Relaxed structures from a DFT study of the gas-phase reaction Al(CH3CH(CH3)O)(CH3)2 + Si(OH)2(OSiH3)2 → Al(OSi(OH)(OSiH3)2)(CH3)2 + CH3CH(CH3)OH; second reactant: a molecular model of a geminal silanol, surface modeled: silica

They can include metastable forms and fragments. Learned potentials proposed many of the starting structures.

A free molecule (8 H, 4 O and 3 Si atoms, singlet), relaxed in ωB97X-D3(BJ):
15
pbc="F F F"
O -0.433 -0.656 -1.871
H -0.051 -0.921 -2.713
Si 0.558 -0.57 -0.578
O 1.615 -1.809 -0.679
H 2.444 -1.725 -0.199
O 1.395 0.822 -0.492
Si 1.082 2.274 0.219
H -0.36 2.607 0.103
H 1.892 3.304 -0.475
H 1.463 2.228 1.654
O -0.405 -0.639 0.727
Si -1.955 -1.123 1.003
H -2.143 -1.19 2.472
H -2.195 -2.461 0.406
H -2.906 -0.142 0.424

A free molecule (1 Al, 2 C, 13 H, 4 O and 3 Si atoms, singlet), relaxed in ωB97X-D3(BJ):
23
pbc="F F F"
Al -0.378 -1.446 -0.189
C 1.375 -1.424 0.669
H 1.423 -2.114 1.528
H 2.162 -1.735 -0.041
H 1.66 -0.422 1.033
C -1.516 -3.01 -0.381
H -1.201 -3.615 -1.249
H -2.569 -2.731 -0.549
H -1.472 -3.668 0.503
O -0.752 -0.064 -1.154
Si -0.66 1.505 -0.86
O -1.896 2.28 -1.584
H -1.774 3.215 -1.774
O 0.735 2.187 -1.344
Si 2.342 1.916 -1.162
H 2.711 0.596 -1.734
H 3.072 2.99 -1.878
H 2.711 1.94 0.277
O -0.742 1.709 0.779
Si -1.193 0.741 2
H -0.154 0.682 3.051
H -1.382 -0.67 1.492
H -2.503 1.139 2.565

The products' complex (1 Al, 5 C, 21 H, 5 O and 3 Si atoms, singlet), relaxed in ωB97X-D3(BJ):
35
pbc="F F F"
Al 1.265 0.146 0.819
C 2.892 0.635 -0.161
H 2.72 0.684 -1.251
H 3.274 1.624 0.146
H 3.71 -0.089 0
C 1.284 -0.295 2.726
H 0.296 -0.578 3.128
H 1.985 -1.116 2.96
H 1.622 0.577 3.313
C -1.511 -1.963 0.79
H -1.484 -1.043 1.389
H -2.004 -1.735 -0.169
H -2.12 -2.709 1.322
C -0.11 -2.509 0.56
H 0.385 -2.689 1.526
C -0.082 -3.774 -0.282
H 0.952 -4.116 -0.439
H -0.644 -4.576 0.22
H -0.549 -3.597 -1.265
O 0.731 -1.507 -0.082
O -0.117 1.124 0.308
H 0.321 -1.231 -0.935
Si -0.738 1.346 -1.136
O -0.509 -0.074 -1.991
H -0.581 -0.016 -2.948
O -2.336 1.643 -1.064
Si -3.363 1.908 0.19
H -4.696 2.222 -0.38
H -3.473 0.695 1.042
H -2.897 3.046 1.022
O -0.05 2.533 -2.005
Si 1.183 3.609 -1.86
H 1.557 3.788 -0.436
H 0.732 4.906 -2.423
H 2.357 3.129 -2.631

The reactants' complex (1 Al, 5 C, 21 H, 5 O and 3 Si atoms, singlet), relaxed in ωB97X-D3(BJ):
35
pbc="F F F"
Al 1.298 1.003 0.862
C 0.734 2.195 2.316
H -0.324 2.06 2.606
H 1.331 2.023 3.229
H 0.871 3.259 2.056
C 2.975 1.19 -0.119
H 3.027 0.478 -0.96
H 3.109 2.203 -0.537
H 3.85 0.987 0.523
C -1.452 -1.101 1.716
H -1.728 -0.056 1.504
H -1.652 -1.706 0.816
H -2.104 -1.467 2.524
C 0.023 -1.207 2.104
H 0.183 -0.603 3.018
C 0.434 -2.646 2.395
H 1.498 -2.691 2.668
H -0.16 -3.069 3.221
H 0.282 -3.272 1.501
O 0.847 -0.693 1.066
O 0.175 -0.982 -1.43
H 0.466 -1.109 -0.477
Si -0.594 0.397 -1.703
O -0.047 1.486 -0.522
H -0.659 2.185 -0.266
O -0.239 0.985 -3.159
Si 1.023 0.808 -4.211
H 0.946 -0.52 -4.866
H 2.31 0.946 -3.489
H 0.895 1.878 -5.229
O -2.196 0.392 -1.519
Si -3.49 -0.621 -1.43
H -4.388 -0.345 -2.577
H -4.209 -0.354 -0.16
H -3.036 -2.032 -1.47
